Relaxed point defects in Mo7Li5N12 (Cmc21)

Each is one defect in a periodic cell, named by the atoms that it adds and removes. Nearby atoms may have rearranged, and its site needn't be the most stable one. Unless it was free, the lattice is the bulk crystal's, which may come from another functional.

One N vacancy (Li30Mo42N71), relaxed in r2SCAN:
143
Lattice="4.3282 7.4966 0 8.6564 0 0 17.3128 0 -20.7772" pbc="T T T"
Mo 20.198 1.673 -20.738
Mo 23.084 1.673 -20.738
Mo 24.526 4.171 -20.736
Mo 27.412 4.171 -20.736
Mo 23.083 6.673 -20.738
Mo 28.856 6.673 -20.738
N 17.313 0.069 -19.44
N 18.705 2.478 -19.428
N 24.577 2.478 -19.428
N 21.641 2.562 -19.437
N 20.252 4.975 -19.434
N 23.03 4.975 -19.434
N 25.969 5.064 -19.434
N 24.578 7.473 -19.434
N 27.361 7.473 -19.434
Mo 17.313 1.696 -18.055
Li 20.2 1.666 -18.136
Li 23.082 1.666 -18.136
Li 18.757 4.168 -18.128
Mo 21.641 4.164 -18.095
Li 24.525 4.168 -18.128
Li 20.212 6.671 -18.135
Li 23.07 6.671 -18.135
Mo 25.969 6.67 -18.098
N 15.876 0.84 -16.903
N 18.75 0.84 -16.903
N 21.641 0.822 -16.883
N 20.212 3.331 -16.901
N 23.071 3.331 -16.901
N 18.743 5.836 -16.9
N 21.641 5.818 -16.881
N 24.539 5.836 -16.9
N 17.313 3.327 -16.831
Mo 14.429 0 -15.59
Mo 20.196 0 -15.59
Mo 15.826 2.481 -15.605
Mo 18.799 2.481 -15.605
Mo 21.641 2.473 -15.588
Mo 17.313 5.011 -15.61
Mo 20.183 4.995 -15.605
Mo 23.099 4.995 -15.605
Mo 21.641 7.495 -15.597
N 12.985 0.823 -14.36
N 15.885 0.861 -14.38
N 18.741 0.861 -14.38
N 14.464 3.324 -14.38
N 20.162 3.324 -14.38
N 15.897 5.786 -14.381
N 18.728 5.786 -14.381
N 21.641 5.821 -14.371
Li 21.641 4.165 -12.951
Li 17.313 1.527 -12.878
Li 14.431 1.663 -12.935
Li 20.194 1.663 -12.935
Li 15.753 4.226 -12.873
Li 18.873 4.226 -12.873
Li 17.313 6.651 -12.943
Li 20.204 6.655 -12.942
Li 23.078 6.655 -12.942
N 17.313 0.002 -11.58
N 12.985 2.512 -11.583
N 15.86 2.491 -11.591
N 18.766 2.491 -11.591
N 14.431 4.993 -11.58
N 17.313 5.007 -11.591
N 20.195 4.993 -11.58
N 15.857 7.486 -11.583
N 18.769 7.486 -11.583
Mo 12.985 0.831 -10.396
Mo 17.313 3.33 -10.401
Mo 12.985 5.828 -10.388
Mo 10.1 0.831 -10.348
Mo 15.869 0.831 -10.348
Mo 11.543 3.329 -10.347
Mo 14.427 3.329 -10.347
Mo 15.87 5.829 -10.347
Mo 18.755 5.829 -10.347
N 10.046 2.528 -9.05
N 15.923 2.528 -9.05
N 17.313 4.934 -9.05
N 11.594 0.028 -9.047
N 14.376 0.028 -9.047
N 12.985 2.437 -9.047
N 11.591 5.024 -9.045
N 14.378 5.024 -9.045
N 12.985 7.438 -9.046
Li 7.214 0.832 -7.745
Li 10.099 0.832 -7.745
Mo 12.985 0.832 -7.683
Mo 8.656 3.331 -7.683
Li 11.542 3.331 -7.745
Li 14.428 3.331 -7.745
Li 10.099 5.83 -7.745
Mo 12.985 5.83 -7.683
Li 15.87 5.83 -7.745
N 8.656 1.676 -6.507
N 11.551 1.66 -6.507
N 14.418 1.66 -6.507
N 10.09 4.159 -6.508
N 12.985 4.175 -6.506
N 15.88 4.159 -6.508
N 11.551 6.658 -6.506
N 14.418 6.658 -6.506
N 17.313 6.674 -6.506
Mo 8.656 0.014 -5.209
Mo 7.202 2.492 -5.21
Mo 10.111 2.492 -5.21
Mo 12.985 2.513 -5.209
Mo 8.656 5.012 -5.209
Mo 11.53 4.991 -5.21
Mo 14.439 4.991 -5.21
Mo 10.111 7.49 -5.209
Mo 15.858 7.49 -5.209
N 5.771 1.666 -3.989
N 8.656 1.668 -3.988
N 11.542 1.666 -3.989
N 7.214 4.165 -3.989
N 10.099 4.165 -3.989
N 12.985 4.166 -3.987
N 8.656 6.665 -3.988
N 11.542 6.664 -3.989
N 14.427 6.664 -3.989
Li 4.328 0.846 -2.569
Li 7.206 0.833 -2.56
Li 10.106 0.833 -2.56
Li 5.778 3.332 -2.56
Li 8.656 3.345 -2.567
Li 11.535 3.332 -2.56
Li 7.205 5.83 -2.56
Li 10.108 5.83 -2.56
Li 12.985 5.844 -2.569
N 2.873 0.014 -1.195
N 5.784 0.014 -1.195
N 4.328 2.49 -1.195
N 7.201 2.513 -1.189
N 10.112 2.513 -1.189
N 5.783 5.011 -1.194
N 8.656 4.988 -1.194
N 11.53 5.011 -1.194
N 12.985 7.491 -1.193
Mo 8.656 1.673 -0.001
Mo 4.328 4.171 -0.01
Mo 8.656 6.671 -0.01
